Relaxed structures from a DFT study of Bi on Al's site at the 1/2⟨110⟩ edge dislocation in Al (Fm-3m)

They can include metastable forms and reference structures, such as a clean host or a free molecule. Learned potentials proposed many of the starting structures, and made any amorphous part.

The defect in the dipole's cell (Al743Bi), relaxed in PBEsol with the first 500 atoms held:
744
Lattice="44.2214 0 0 0.0733 27.8419 2.4589 0 0 9.8355" pbc="T T T"
Al 5.705 1.381 0.748
Al 17.616 1.38 0.744
Al 8.663 1.494 0.717
Al 11.652 1.538 0.703
Al 14.649 1.497 0.713
Al 29.39 0.795 0.841
Al 26.454 0.918 0.82
Al 23.516 1.069 0.798
Al 2.763 1.239 0.775
Al 20.571 1.227 0.774
Al 29.549 7.71 0.784
Al 32.38 7.662 0.786
Al 35.214 7.672 0.785
Al 38.047 7.735 0.78
Al 26.724 7.805 0.781
Al 40.875 7.838 0.775
Al 23.913 7.932 0.781
Al 43.688 7.966 0.775
Al 2.254 8.104 0.787
Al 21.132 8.079 0.795
Al 18.395 8.247 0.841
Al 4.997 8.258 0.827
Al 7.69 8.405 0.917
Al 15.707 8.394 0.939
Al 10.361 8.413 1.019
Al 13.035 8.398 1.031
Al 7.086 3.719 1.524
Al 16.238 3.718 1.517
Al 10.112 3.793 1.476
Al 13.195 3.79 1.47
Al 33.798 3.027 1.644
Al 27.994 3.139 1.628
Al 30.898 3.052 1.641
Al 36.697 3.073 1.636
Al 39.597 3.172 1.621
Al 25.085 3.265 1.61
Al 42.499 3.298 1.605
Al 1.188 3.435 1.587
Al 22.164 3.411 1.589
Al 4.118 3.578 1.564
Al 19.221 3.568 1.561
Al 30.992 10.008 1.591
Al 28.193 10.083 1.593
Al 25.406 10.202 1.598
Al 0.751 10.38 1.605
Al 22.637 10.352 1.61
Al 3.505 10.539 1.625
Al 19.889 10.521 1.634
Al 25.61 17.272 1.602
Al 22.864 17.443 1.628
Al 20.097 17.596 1.641
Al 6.101 17.719 1.649
Al 17.312 17.719 1.646
Al 8.904 17.8 1.65
Al 11.71 17.828 1.65
Al 14.514 17.8 1.649
Al 6.241 10.697 1.658
Al 17.155 10.689 1.668
Al 8.977 10.79 1.696
Al 11.7 10.8 1.716
Al 14.421 10.78 1.704
Al 11.655 6.036 2.095
Al 8.524 6.027 2.199
Al 14.783 6.018 2.173
Al 5.454 5.922 2.335
Al 17.883 5.912 2.322
Al 32.364 5.342 2.441
Al 29.497 5.393 2.436
Al 35.23 5.352 2.439
Al 38.097 5.42 2.431
Al 26.625 5.492 2.425
Al 40.967 5.527 2.42
Al 23.745 5.62 2.411
Al 43.842 5.652 2.407
Al 2.512 5.784 2.388
Al 20.845 5.761 2.386
Al 26.855 12.482 2.41
Al 24.095 12.63 2.425
Al 21.346 12.799 2.448
Al 24.37 19.717 2.442
Al 22.008 26.727 2.445
Al 4.394 26.88 2.424
Al 19.069 26.879 2.423
Al 7.321 27.003 2.404
Al 16.133 27.007 2.401
Al 4.802 12.976 2.467
Al 18.598 12.964 2.473
Al 7.563 13.094 2.491
Al 10.326 13.146 2.512
Al 13.083 13.143 2.515
Al 15.841 13.085 2.497
Al 21.592 19.866 2.459
Al 18.784 19.995 2.46
Al 7.463 20.091 2.46
Al 10.297 20.148 2.455
Al 13.13 20.15 2.454
Al 15.961 20.096 2.456
Al 27.911 26.417 2.5
Al 24.955 26.569 2.469
Al 22.045 1.147 3.245
Al 1.297 1.166 3.244
Al 4.233 1.311 3.221
Al 19.095 1.305 3.219
Al 7.181 1.444 3.191
Al 16.135 1.446 3.186
Al 10.153 1.526 3.166
Al 13.155 1.528 3.164
Al 30.964 7.679 3.245
Al 33.797 7.66 3.245
Al 36.631 7.697 3.241
Al 28.135 7.753 3.241
Al 39.463 7.782 3.236
Al 25.316 7.866 3.239
Al 42.284 7.9 3.233
Al 0.865 8.034 3.237
Al 22.517 8.003 3.244
Al 25.527 14.91 3.235
Al 27.922 0.852 3.29
Al 24.986 0.992 3.268
Al 3.632 8.179 3.261
Al 19.757 8.16 3.271
Al 6.349 8.34 3.325
Al 17.047 8.333 3.343
Al 22.78 15.08 3.26
Al 20.027 15.244 3.281
Al 6.145 15.385 3.292
Al 17.263 15.379 3.293
Al 8.927 15.467 3.3
Al 11.709 15.494 3.305
Al 14.488 15.464 3.302
Al 26.151 21.96 3.344
Al 23.22 22.108 3.301
Al 20.329 22.245 3.282
Al 5.983 22.359 3.272
Al 8.851 22.444 3.263
Al 14.583 22.448 3.261
Al 17.453 22.364 3.269
Al 11.717 22.477 3.258
Al 9.027 8.428 3.433
Al 11.697 8.394 3.499
Al 14.37 8.41 3.452
Al 11.652 3.796 3.923
Al 2.65 3.506 4.036
Al 20.697 3.488 4.035
Al 17.735 3.647 4
Al 5.596 3.651 4.005
Al 8.59 3.769 3.958
Al 14.726 3.768 3.95
Al 32.348 3.03 4.102
Al 35.247 3.042 4.1
Al 29.447 3.089 4.094
Al 38.147 3.118 4.088
Al 26.541 3.199 4.078
Al 41.047 3.233 4.072
Al 23.627 3.337 4.059
Al 43.952 3.366 4.055
Al 29.592 10.04 4.051
Al 26.798 10.138 4.054
Al 24.019 10.274 4.062
Al 21.261 10.434 4.079
Al 2.13 10.458 4.072
Al 4.874 10.62 4.099
Al 18.521 10.609 4.109
Al 15.787 10.747 4.146
Al 7.609 10.757 4.136
Al 24.239 17.359 4.075
Al 21.483 17.522 4.095
Al 18.706 17.662 4.103
Al 7.502 17.765 4.108
Al 10.307 17.821 4.109
Al 13.113 17.821 4.108
Al 15.914 17.766 4.107
Al 24.828 24.307 4.126
Al 21.895 24.46 4.102
Al 4.472 24.598 4.084
Al 18.979 24.6 4.082
Al 7.372 24.71 4.068
Al 16.072 24.715 4.065
Al 10.271 24.779 4.057
Al 13.17 24.782 4.056
Al 10.341 10.801 4.169
Al 13.059 10.794 4.173
Al 10.096 6.039 4.586
Al 13.213 6.032 4.57
Al 6.968 5.985 4.738
Al 16.353 5.978 4.715
Al 19.376 5.836 4.822
Al 3.973 5.853 4.828
Al 11.724 27.094 4.846
Al 33.797 5.339 4.899
Al 28.062 5.438 4.89
Al 30.931 5.361 4.898
Al 36.663 5.38 4.894
Al 39.532 5.47 4.885
Al 25.187 5.554 4.878
Al 42.403 5.588 4.873
Al 1.063 5.718 4.858
Al 22.299 5.689 4.859
Al 28.239 12.423 4.863
Al 25.473 12.552 4.875
Al 22.72 12.714 4.894
Al 3.424 12.899 4.914
Al 19.973 12.884 4.919
Al 6.181 13.042 4.938
Al 17.221 13.032 4.944
Al 25.742 19.634 4.881
Al 22.986 19.793 4.912
Al 20.191 19.933 4.919
Al 6.047 20.046 4.921
Al 17.374 20.05 4.917
Al 8.88 20.126 4.916
Al 14.546 20.129 4.914
Al 11.713 20.156 4.913
Al 26.432 26.49 4.943
Al 23.481 26.648 4.915
Al 2.931 26.811 4.892
Al 20.538 26.804 4.893
Al 5.857 26.946 4.872
Al 17.601 26.947 4.871
Al 8.787 27.05 4.854
Al 14.664 27.054 4.852
Al 8.945 13.128 4.961
Al 14.462 13.121 4.967
Al 11.705 13.151 4.976
Al 8.663 1.494 5.635
Al 11.652 1.538 5.621
Al 14.649 1.497 5.631
Al 26.454 0.919 5.738
Al 23.516 1.069 5.716
Al 2.763 1.239 5.692
Al 20.571 1.227 5.692
Al 5.705 1.381 5.666
Al 17.616 1.38 5.662
Al 29.549 7.71 5.702
Al 32.38 7.662 5.704
Al 35.214 7.672 5.702
Al 38.047 7.735 5.698
Al 26.724 7.805 5.698
Al 40.875 7.838 5.693
Al 23.913 7.932 5.698
Al 43.688 7.966 5.693
Al 2.254 8.104 5.704
Al 21.132 8.079 5.712
Al 4.997 8.258 5.745
Al 26.903 14.833 5.681
Al 24.154 14.994 5.707
Al 21.405 15.164 5.73
Al 4.758 15.325 5.746
Al 18.647 15.317 5.747
Al 21.772 22.178 5.749
Al 18.89 22.308 5.734
Al 7.418 22.407 5.726
Al 16.018 22.412 5.723
Al 10.284 22.468 5.719
Al 13.15 22.47 5.718
Al 29.39 0.795 5.759
Al 18.395 8.247 5.759
Al 7.69 8.405 5.835
Al 7.536 15.433 5.756
Al 15.876 15.428 5.757
Al 10.318 15.488 5.762
Al 13.099 15.486 5.763
Al 24.678 22.036 5.776
Al 10.361 8.413 5.937
Al 13.035 8.397 5.948
Al 15.707 8.394 5.856
Al 7.086 3.719 6.442
Al 16.238 3.718 6.435
Al 10.112 3.792 6.393
Al 13.195 3.789 6.388
Al 27.994 3.139 6.546
Al 39.597 3.172 6.539
Al 25.085 3.265 6.528
Al 42.499 3.298 6.522
Al 1.188 3.435 6.505
Al 22.164 3.411 6.507
Al 4.118 3.578 6.481
Al 19.221 3.568 6.479
Al 30.992 10.008 6.509
Al 28.193 10.083 6.511
Al 25.406 10.202 6.516
Al 0.751 10.38 6.522
Al 22.637 10.352 6.528
Al 3.505 10.539 6.543
Al 25.61 17.272 6.52
Al 22.864 17.443 6.545
Al 20.435 24.532 6.55
Al 5.922 24.658 6.534
Al 17.525 24.662 6.532
Al 8.822 24.752 6.52
Al 11.72 24.79 6.514
Al 14.621 24.756 6.518
Al 33.798 3.027 6.561
Al 30.898 3.052 6.558
Al 36.697 3.073 6.554
Al 19.889 10.521 6.552
Al 6.241 10.697 6.576
Al 17.155 10.689 6.586
Al 8.977 10.79 6.614
Al 11.7 10.8 6.634
Al 14.421 10.78 6.622
Al 20.097 17.596 6.559
Al 6.101 17.719 6.567
Al 17.312 17.719 6.564
Al 8.904 17.8 6.567
Al 11.71 17.828 6.567
Al 14.514 17.8 6.566
Al 26.307 24.227 6.601
Al 23.359 24.385 6.572
Al 11.655 6.036 7.013
Al 8.525 6.027 7.116
Al 14.782 6.018 7.09
Al 17.883 5.912 7.24
Al 38.097 5.42 7.349
Al 26.625 5.492 7.343
Al 40.967 5.527 7.338
Al 23.745 5.62 7.328
Al 43.842 5.652 7.325
Al 2.512 5.784 7.306
Al 20.845 5.761 7.304
Al 5.454 5.922 7.253
Al 26.855 12.481 7.327
Al 24.095 12.63 7.343
Al 4.394 26.88 7.342
Al 19.069 26.879 7.341
Al 7.321 27.003 7.321
Al 16.133 27.007 7.319
Al 10.255 27.081 7.307
Al 13.195 27.084 7.307
Al 32.364 5.342 7.358
Al 29.497 5.393 7.354
Al 35.23 5.352 7.356
Al 21.346 12.799 7.365
Al 4.802 12.976 7.385
Al 18.598 12.964 7.391
Al 7.563 13.094 7.408
Al 10.326 13.146 7.43
Al 13.083 13.143 7.433
Al 15.841 13.085 7.415
Al 24.37 19.717 7.36
Al 21.592 19.866 7.376
Al 18.784 19.995 7.377
Al 7.463 20.091 7.377
Al 10.297 20.148 7.373
Al 13.13 20.15 7.372
Al 15.961 20.096 7.374
Al 27.911 26.417 7.418
Al 24.955 26.569 7.387
Al 22.008 26.727 7.363
Al 4.233 1.311 8.139
Al 19.095 1.305 8.136
Al 7.181 1.444 8.108
Al 16.135 1.446 8.104
Al 10.153 1.526 8.083
Al 13.154 1.528 8.081
Al 27.922 0.852 8.207
Al 24.986 0.992 8.185
Al 22.045 1.147 8.163
Al 1.297 1.166 8.161
Al 30.964 7.68 8.162
Al 33.797 7.66 8.162
Al 36.631 7.697 8.159
Al 28.135 7.753 8.158
Al 39.463 7.782 8.153
Al 25.316 7.866 8.156
Al 42.284 7.9 8.15
Al 0.865 8.034 8.155
Al 22.518 8.003 8.161
Al 3.632 8.179 8.178
Al 19.757 8.159 8.188
Al 6.349 8.34 8.242
Al 25.527 14.91 8.153
Al 22.78 15.08 8.178
Al 20.027 15.244 8.198
Al 6.145 15.385 8.21
Al 17.263 15.379 8.211
Al 8.927 15.467 8.218
Al 11.709 15.494 8.223
Al 14.488 15.464 8.22
Al 23.22 22.108 8.219
Al 20.329 22.245 8.2
Al 5.983 22.359 8.19
Al 8.851 22.444 8.18
Al 14.583 22.448 8.178
Al 17.453 22.364 8.187
Al 11.717 22.477 8.176
Al 17.047 8.334 8.26
Al 26.151 21.96 8.262
Al 9.026 8.428 8.35
Al 11.697 8.394 8.416
Al 14.37 8.41 8.369
Al 11.652 3.796 8.841
Al 17.735 3.647 8.917
Al 5.597 3.651 8.922
Al 8.59 3.769 8.875
Al 14.726 3.768 8.867
Al 32.348 3.03 9.02
Al 35.247 3.042 9.017
Al 29.447 3.089 9.011
Al 38.147 3.118 9.005
Al 26.541 3.199 8.996
Al 41.047 3.233 8.989
Al 23.627 3.337 8.976
Al 43.952 3.366 8.972
Al 2.649 3.506 8.953
Al 20.697 3.488 8.953
Al 29.592 10.04 8.968
Al 26.798 10.138 8.971
Al 24.019 10.274 8.979
Al 21.261 10.434 8.996
Al 2.13 10.458 8.99
Al 4.874 10.62 9.017
Al 18.522 10.609 9.026
Al 24.239 17.359 8.993
Al 21.483 17.522 9.012
Al 18.706 17.662 9.021
Al 7.502 17.765 9.025
Al 10.307 17.821 9.026
Al 13.113 17.821 9.025
Al 15.914 17.766 9.024
Al 24.828 24.307 9.044
Al 21.895 24.46 9.019
Al 4.472 24.598 9.001
Al 18.979 24.6 8.999
Al 7.372 24.71 8.985
Al 16.072 24.715 8.983
Al 10.271 24.779 8.975
Al 13.17 24.782 8.974
Al 15.787 10.747 9.063
Al 7.609 10.757 9.053
Al 10.341 10.801 9.086
Al 13.059 10.794 9.09
Al 10.095 6.039 9.503
Al 13.213 6.032 9.488
Al 16.352 5.978 9.631
Al 19.376 5.836 9.739
Al 3.973 5.853 9.745
Al 6.968 5.985 9.654
Al 33.797 5.339 9.816
Al 28.062 5.438 9.807
Al 30.931 5.361 9.815
Al 36.663 5.38 9.811
Al 39.532 5.47 9.802
Al 25.187 5.554 9.795
Al 42.403 5.588 9.79
Al 1.063 5.718 9.775
Al 22.299 5.689 9.777
Al 28.239 12.423 9.78
Al 25.473 12.552 9.792
Al 22.72 12.714 9.812
Al 3.424 12.899 9.832
Al 19.973 12.884 9.837
Al 25.742 19.634 9.798
Al 22.986 19.793 9.829
Al 20.191 19.933 9.836
Al 6.047 20.046 9.838
Al 17.374 20.05 9.834
Al 8.88 20.126 9.833
Al 14.546 20.129 9.831
Al 11.713 20.156 9.83
Al 23.481 26.648 9.833
Al 2.931 26.811 9.81
Al 20.538 26.804 9.81
Al 5.857 26.946 9.79
Al 17.601 26.948 9.788
Al 8.787 27.05 9.771
Al 11.724 27.094 9.764
Al 14.664 27.054 9.77
Al 6.181 13.042 9.855
Al 17.221 13.032 9.861
Al 8.945 13.128 9.878
Al 14.462 13.122 9.884
Al 11.705 13.151 9.893
Al 26.432 26.49 9.86
Al 26.903 14.833 10.599
Al 24.154 14.994 10.624
Al 21.405 15.164 10.648
Al 7.418 22.407 10.643
Al 16.018 22.412 10.64
Al 10.284 22.468 10.636
Al 13.15 22.47 10.635
Al 4.758 15.325 10.664
Al 18.647 15.317 10.664
Al 7.536 15.433 10.673
Al 15.876 15.428 10.674
Al 10.318 15.488 10.68
Al 13.099 15.486 10.681
Al 24.677 22.036 10.693
Al 21.772 22.178 10.667
Al 18.89 22.308 10.651
Al 17.525 24.662 11.449
Al 8.822 24.751 11.437
Al 11.72 24.79 11.431
Al 14.621 24.756 11.435
Al 26.307 24.227 11.519
Al 23.359 24.385 11.489
Al 20.435 24.532 11.468
Al 5.922 24.658 11.452
Al 10.255 27.081 12.225
Al 13.195 27.084 12.224
Al 35.264 0.75 0.842
Al 38.202 0.832 0.829
Al 41.134 0.96 0.813
Al 44.058 1.096 0.794
Al 32.318 0.739 0.852
Al 36.499 16.949 1.544
Al 31.057 17.018 1.531
Al 33.769 16.985 1.52
Al 33.794 9.982 1.592
Al 36.6 10.017 1.593
Al 39.407 10.103 1.593
Al 42.201 10.226 1.596
Al 39.288 17.039 1.585
Al 28.335 17.104 1.566
Al 42.027 17.261 1.613
Al 0.551 17.439 1.636
Al 3.316 17.595 1.647
Al 32.379 19.41 2.203
Al 34.987 19.365 2.205
Al 29.746 19.407 2.286
Al 32.403 12.322 2.397
Al 35.182 12.321 2.401
Al 29.626 12.374 2.4
Al 37.968 12.371 2.41
Al 40.75 12.491 2.418
Al 43.514 12.65 2.429
Al 2.049 12.814 2.445
Al 27.083 19.543 2.389
Al 40.666 19.531 2.426
Bi 37.803 19.612 2.351
Al 1.472 26.74 2.444
Al 43.33 19.719 2.456
Al 1.853 19.865 2.467
Al 4.646 19.992 2.465
Al 30.87 26.314 2.526
Al 33.844 26.308 2.536
Al 36.859 26.345 2.51
Al 39.829 26.471 2.483
Al 42.767 26.599 2.463
Al 31.037 14.682 3.19
Al 33.795 14.659 3.188
Al 36.553 14.66 3.212
Al 39.324 14.744 3.235
Al 28.279 14.764 3.211
Al 33.791 0.733 3.307
Al 30.852 0.757 3.307
Al 36.733 0.787 3.292
Al 39.666 0.89 3.281
Al 42.602 1.034 3.268
Al 42.079 14.927 3.25
Al 0.616 15.09 3.268
Al 3.376 15.25 3.282
Al 41.562 21.985 3.341
Al 0.249 22.117 3.306
Al 3.12 22.244 3.286
Al 29.19 21.826 3.467
Al 38.664 22.07 3.518
Al 32.307 21.786 3.576
Al 35.366 21.768 3.575
Al 32.434 17.016 3.982
Al 35.164 17.018 3.988
Al 29.705 17.051 4.008
Al 26.973 17.181 4.044
Al 32.393 9.988 4.051
Al 35.198 9.994 4.052
Al 38.004 10.054 4.054
Al 40.805 10.161 4.054
Al 43.589 10.301 4.058
Al 37.898 16.995 4.079
Al 40.625 17.209 4.068
Al 43.382 17.366 4.088
Al 1.926 17.522 4.103
Al 4.707 17.661 4.107
Al 42.895 24.333 4.125
Al 1.579 24.469 4.104
Al 30.804 24.045 4.209
Al 33.848 24.038 4.23
Al 27.792 24.149 4.164
Al 36.886 24.084 4.182
Al 40.012 24.277 4.18
Al 31.101 19.404 4.692
Al 33.774 19.419 4.658
Al 28.434 19.459 4.798
Al 31.014 12.342 4.856
Al 33.794 12.316 4.857
Al 36.575 12.346 4.867
Al 39.359 12.429 4.876
Al 42.131 12.571 4.88
Al 0.671 12.732 4.893
Al 36.432 19.342 4.882
Al 39.209 19.503 4.945
Al 41.921 19.653 4.903
Al 0.451 19.795 4.928
Al 3.238 19.93 4.926
Al 41.323 26.558 4.949
Al 44.234 26.67 4.914
Al 32.357 26.297 4.994
Al 35.353 26.319 4.977
Al 29.386 26.357 4.975
Al 38.338 26.4 4.956
Al 32.417 14.666 5.642
Al 38.201 0.832 5.746
Al 41.131 0.955 5.731
Al 44.059 1.097 5.716
Al 29.659 14.715 5.658
Al 35.175 14.669 5.653
Al 37.94 14.709 5.693
Al 40.701 14.849 5.699
Al 43.459 15.007 5.715
Al 1.994 15.173 5.733
Al 4.552 22.305 5.737
Al 32.323 0.734 5.766
Al 35.265 0.748 5.76
Al 43.022 22.051 5.777
Al 1.686 22.18 5.754
Al 37.033 21.813 5.918
Al 27.65 21.883 5.851
Al 40.115 21.938 5.862
Al 30.762 21.792 6.001
Al 33.834 21.782 6.047
Al 31.072 17.025 6.449
Al 33.793 17.01 6.441
Al 33.796 9.985 6.509
Al 36.601 10.018 6.512
Al 39.406 10.103 6.512
Al 42.199 10.23 6.513
Al 36.523 17.011 6.508
Al 28.339 17.105 6.483
Al 39.266 17.122 6.535
Al 42.011 17.281 6.533
Al 0.543 17.446 6.555
Al 3.313 17.596 6.564
Al 35.399 24.045 6.641
Al 29.292 24.081 6.645
Al 38.448 24.129 6.607
Al 41.434 24.273 6.616
Al 0.122 24.4 6.574
Al 3.027 24.536 6.554
Al 32.325 24.036 6.688
Al 32.427 19.416 7.116
Al 29.766 19.411 7.197
Al 35.086 19.395 7.178
Al 32.404 12.323 7.313
Al 35.184 12.327 7.317
Al 29.626 12.374 7.317
Al 37.967 12.379 7.331
Al 40.746 12.5 7.333
Al 43.514 12.649 7.343
Al 37.811 19.432 7.264
Al 27.092 19.544 7.305
Al 40.558 19.567 7.325
Al 2.049 12.814 7.361
Al 43.287 19.722 7.375
Al 1.839 19.865 7.385
Al 4.642 19.992 7.383
Al 30.868 26.315 7.446
Al 33.864 26.294 7.443
Al 36.855 26.358 7.411
Al 39.823 26.46 7.405
Al 42.774 26.603 7.391
Al 1.471 26.74 7.362
Al 31.036 14.681 8.105
Al 33.794 14.659 8.103
Al 36.555 14.684 8.133
Al 28.278 14.764 8.127
Al 33.79 0.733 8.225
Al 30.851 0.758 8.224
Al 36.735 0.782 8.215
Al 39.669 0.893 8.197
Al 42.594 1.024 8.18
Al 39.32 14.78 8.154
Al 42.084 14.918 8.164
Al 0.617 15.088 8.183
Al 3.377 15.251 8.199
Al 0.242 22.114 8.223
Al 3.119 22.243 8.204
Al 38.538 21.869 8.341
Al 41.562 21.978 8.27
Al 29.191 21.822 8.381
Al 35.395 21.829 8.403
Al 32.32 21.784 8.514
Al 32.425 17.009 8.899
Al 35.147 17.014 8.923
Al 29.701 17.051 8.921
Al 32.393 9.988 8.968
Al 35.198 9.992 8.968
Al 38.005 10.053 8.97
Al 40.805 10.16 8.969
Al 43.59 10.299 8.975
Al 37.888 17.086 8.978
Al 26.973 17.181 8.961
Al 40.649 17.184 8.983
Al 43.39 17.361 9.004
Al 1.928 17.523 9.018
Al 4.707 17.661 9.025
Al 42.885 24.328 9.05
Al 1.573 24.467 9.022
Al 30.801 24.042 9.13
Al 33.861 24.048 9.136
Al 27.792 24.148 9.081
Al 36.921 24.133 9.053
Al 39.933 24.189 9.067
Al 31.088 19.402 9.601
Al 33.743 19.409 9.581
Al 36.409 19.463 9.568
Al 28.43 19.458 9.715
Al 39.216 19.479 9.65
Al 31.012 12.338 9.773
Al 33.79 12.31 9.771
Al 36.574 12.338 9.78
Al 39.361 12.427 9.786
Al 42.136 12.561 9.795
Al 0.673 12.729 9.811
Al 41.916 19.636 9.817
Al 0.449 19.794 9.836
Al 3.237 19.931 9.843
Al 44.232 26.669 9.834
Al 32.358 26.298 9.907
Al 35.357 26.321 9.899
Al 29.386 26.356 9.893
Al 38.347 26.404 9.872
Al 41.297 26.526 9.851
Al 35.165 14.644 10.568
Al 29.655 14.712 10.575
Al 32.409 14.655 10.56
Al 37.939 14.688 10.591
Al 40.712 14.821 10.612
Al 43.466 14.997 10.633
Al 1.998 15.17 10.651
Al 36.879 21.996 10.742
Al 43.016 22.043 10.699
Al 1.683 22.179 10.671
Al 4.552 22.305 10.655
Al 27.651 21.881 10.769
Al 40.072 21.903 10.751
Al 30.757 21.788 10.921
Al 33.876 21.789 10.953
Al 38.447 24.143 11.535
Al 41.415 24.26 11.509
Al 0.12 24.398 11.491
Al 3.025 24.535 11.469
Al 32.33 24.031 11.596
Al 29.289 24.081 11.563
Al 35.35 24.087 11.605
